Relaxed structures from a DFT study of Au on Si's site next to B on Si's site in Si (Fd-3m)

They can include metastable forms, forms that only their symmetry keeps from distorting, and reference structures, such as a clean host or a free molecule. Many lattices were held, and may come from another functional. Learned potentials proposed many of the starting structures, and made any amorphous part.

A supercell with the defect (1 Au, 1 B and 214 Si atoms, charge +1, net moment 1 μB), relaxed in HSE06:
216
Lattice="16.3327 0 0 0 0 16.3327 0 -16.3327 0" pbc="T T T"
Si 6.119 -15.657 0.671
Si 11.576 -15.66 0.677
Si 0.685 -15.647 0.68
Si 3.401 -12.932 0.673
Si 8.848 -12.936 0.68
Si 14.299 -12.943 0.667
Si 0.676 -10.214 0.67
Si 6.123 -10.21 0.68
Si 11.569 -10.214 0.683
Si 3.397 -7.484 0.68
Si 8.842 -7.49 0.685
Si 14.284 -7.486 0.68
Si 0.672 -4.757 0.676
Si 6.118 -4.763 0.683
Si 11.559 -4.773 0.694
Si 3.39 -2.034 0.666
Si 8.847 -2.049 0.68
Si 14.29 -2.043 0.687
Si 4.765 -14.291 2.037
Si 10.212 -14.293 2.042
Si 15.652 -14.293 2.041
Si 2.042 -11.567 2.036
Si 7.487 -11.57 2.041
Si 12.931 -11.579 2.038
Si 10.208 -8.85 2.044
Si 4.763 -8.846 2.041
Si 15.655 -8.846 2.041
Si 2.039 -6.121 2.042
Si 7.482 -6.125 2.044
Si 12.932 -6.127 2.049
Si 4.754 -3.402 2.038
Si 10.206 -3.401 2.049
Si 15.652 -3.401 2.048
Si 2.04 -0.68 2.041
Si 7.487 -0.677 2.041
Si 12.932 -0.68 2.048
Si 8.857 -15.657 3.409
Si 14.295 -15.653 3.407
Si 3.404 -15.65 3.4
Si 0.683 -12.928 3.4
Si 6.127 -12.931 3.401
Si 11.575 -12.936 3.406
Si 3.402 -10.206 3.401
Si 8.848 -10.21 3.405
Si 14.294 -10.212 3.405
Si 0.676 -7.476 3.409
Si 6.123 -7.485 3.405
Si 11.57 -7.489 3.409
Si 3.397 -4.758 3.406
Si 8.844 -4.763 3.409
Si 14.292 -4.762 3.408
Si 0.68 -2.038 3.406
Si 6.121 -2.038 3.405
Si 11.571 -2.041 3.408
Si 2.045 -14.287 4.76
Si 7.492 -14.291 4.762
Si 12.938 -14.293 4.771
Si 4.767 -11.566 4.762
Si 10.212 -11.57 4.764
Si 15.657 -11.577 4.771
Si 2.042 -8.841 4.762
Si 7.486 -8.846 4.765
Si 12.932 -8.844 4.774
Si 4.763 -6.121 4.764
Si 10.207 -6.125 4.77
Si 15.656 -6.104 4.782
Si 2.04 -3.395 4.771
Si 7.489 -3.401 4.774
Si 12.936 -3.397 4.767
Si 4.756 -0.676 4.771
Si 10.229 -0.677 4.782
Si 15.657 -0.676 4.77
Si 0.688 -15.645 6.127
Si 6.127 -15.649 6.123
Si 3.406 -12.927 6.122
Si 8.854 -12.932 6.126
Si 14.298 -12.944 6.138
Si 0.684 -10.206 6.122
Si 6.127 -10.206 6.126
Si 11.573 -10.211 6.13
Si 3.401 -7.479 6.126
Si 8.848 -7.485 6.13
Si 14.299 -7.472 6.138
Si 6.122 -4.76 6.13
Si 11.576 -4.757 6.128
Si 3.389 -2.035 6.138
Si 8.861 -2.034 6.138
Si 14.294 -2.039 6.13
Si 11.601 -15.656 6.154
Si 0.677 -4.732 6.153
Si 4.769 -14.287 7.482
Si 10.22 -14.294 7.488
Si 15.66 -14.309 7.504
Si 2.046 -11.565 7.482
Si 7.492 -11.568 7.486
Si 12.938 -11.577 7.488
Si 4.765 -8.841 7.486
Si 10.211 -8.847 7.488
Si 15.654 -8.847 7.488
Si 2.039 -6.112 7.488
Si 7.486 -6.122 7.488
Si 12.925 -6.106 7.503
Si 4.756 -3.395 7.487
Si 10.227 -3.408 7.504
Si 15.672 -3.334 7.529
Si 2.024 -0.672 7.504
Si 7.487 -0.679 7.488
Si 12.999 -0.661 7.529
Si 3.401 -15.644 8.84
Si 8.848 -15.648 8.843
Si 0.689 -12.932 8.84
Si 6.127 -12.927 8.844
Si 3.405 -10.206 8.844
Si 14.295 -10.211 8.848
Si 0.685 -7.485 8.842
Si 3.375 -4.731 8.85
Si 6.122 -2.038 8.848
Si 11.601 -12.959 8.85
Si 8.857 -10.214 8.851
Si 6.119 -7.476 8.851
Si 11.575 -7.483 8.855
Si 8.85 -4.758 8.855
Si 14.324 -4.728 8.866
Si 11.605 -2.009 8.866
Si 14.449 -15.765 8.96
Si 0.568 -1.884 8.96
B 15.808 -0.525 10.056
Si 2.024 -14.308 10.2
Si 7.485 -14.293 10.207
Si 12.999 -14.334 10.188
Si 4.757 -11.576 10.204
Si 10.229 -11.587 10.204
Si 15.657 -11.575 10.204
Si 12.932 -8.853 10.208
Si 2.04 -8.848 10.207
Si 7.486 -8.847 10.205
Si 4.746 -6.104 10.204
Si 10.207 -6.126 10.205
Si 15.65 -6.132 10.209
Si 7.48 -3.401 10.208
Si 2 -3.333 10.187
Si 4.758 -0.676 10.204
Si 10.202 -0.683 10.21
Si 12.923 -3.411 10.25
Au 14.522 -1.812 11.338
Si 0.57 -15.763 11.411
Si 11.604 -15.67 11.535
Si 0.663 -4.729 11.534
Si 6.121 -15.653 11.565
Si 3.39 -12.943 11.563
Si 8.861 -12.943 11.56
Si 14.294 -12.934 11.567
Si 0.68 -10.212 11.565
Si 6.121 -10.211 11.565
Si 11.571 -10.212 11.569
Si 3.389 -7.472 11.56
Si 8.846 -7.487 11.577
Si 14.29 -7.493 11.57
Si 6.121 -4.762 11.569
Si 11.565 -4.767 11.602
Si 3.398 -2.038 11.567
Si 8.84 -2.043 11.57
Si 4.757 -14.293 12.923
Si 10.227 -14.308 12.935
Si 15.673 -14.334 12.861
Si 2.04 -11.576 12.923
Si 7.49 -11.579 12.928
Si 12.936 -11.571 12.924
Si 10.206 -8.854 12.929
Si 15.652 -8.854 12.928
Si 4.754 -8.843 12.928
Si 2.025 -6.106 12.935
Si 7.478 -6.127 12.929
Si 12.922 -6.148 12.937
Si 4.762 -3.397 12.924
Si 10.185 -3.41 12.937
Si 15.614 -3.411 12.936
Si 1.999 -0.66 12.86
Si 7.479 -0.681 12.928
Si 12.923 -0.719 12.937
Si 3.375 -15.656 14.259
Si 8.85 -15.66 14.285
Si 14.325 -15.67 14.255
Si 0.677 -12.958 14.259
Si 6.122 -12.936 14.286
Si 11.576 -12.933 14.284
Si 3.397 -10.211 14.286
Si 8.845 -10.214 14.291
Si 14.291 -10.213 14.29
Si 0.673 -7.483 14.285
Si 6.119 -7.487 14.291
Si 11.56 -7.5 14.301
Si 3.4 -4.756 14.284
Si 8.832 -4.773 14.301
Si 14.258 -4.766 14.292
Si 11.567 -2.074 14.293
Si 0.663 -2.007 14.255
Si 6.12 -2.041 14.29
Si 2.039 -14.294 15.639
Si 7.486 -14.293 15.649
Si 12.925 -14.308 15.633
Si 4.763 -11.569 15.648
Si 15.656 -11.588 15.632
Si 2.039 -8.847 15.649
Si 2.024 -3.407 15.633
Si 4.745 -0.677 15.632
Si 10.208 -11.575 15.653
Si 7.483 -8.85 15.652
Si 12.931 -8.856 15.655
Si 4.758 -6.125 15.653
Si 10.203 -6.129 15.656
Si 15.655 -6.125 15.652
Si 7.477 -3.402 15.655
Si 12.923 -3.41 15.675
Si 10.207 -0.677 15.653
Si 15.651 -0.682 15.659
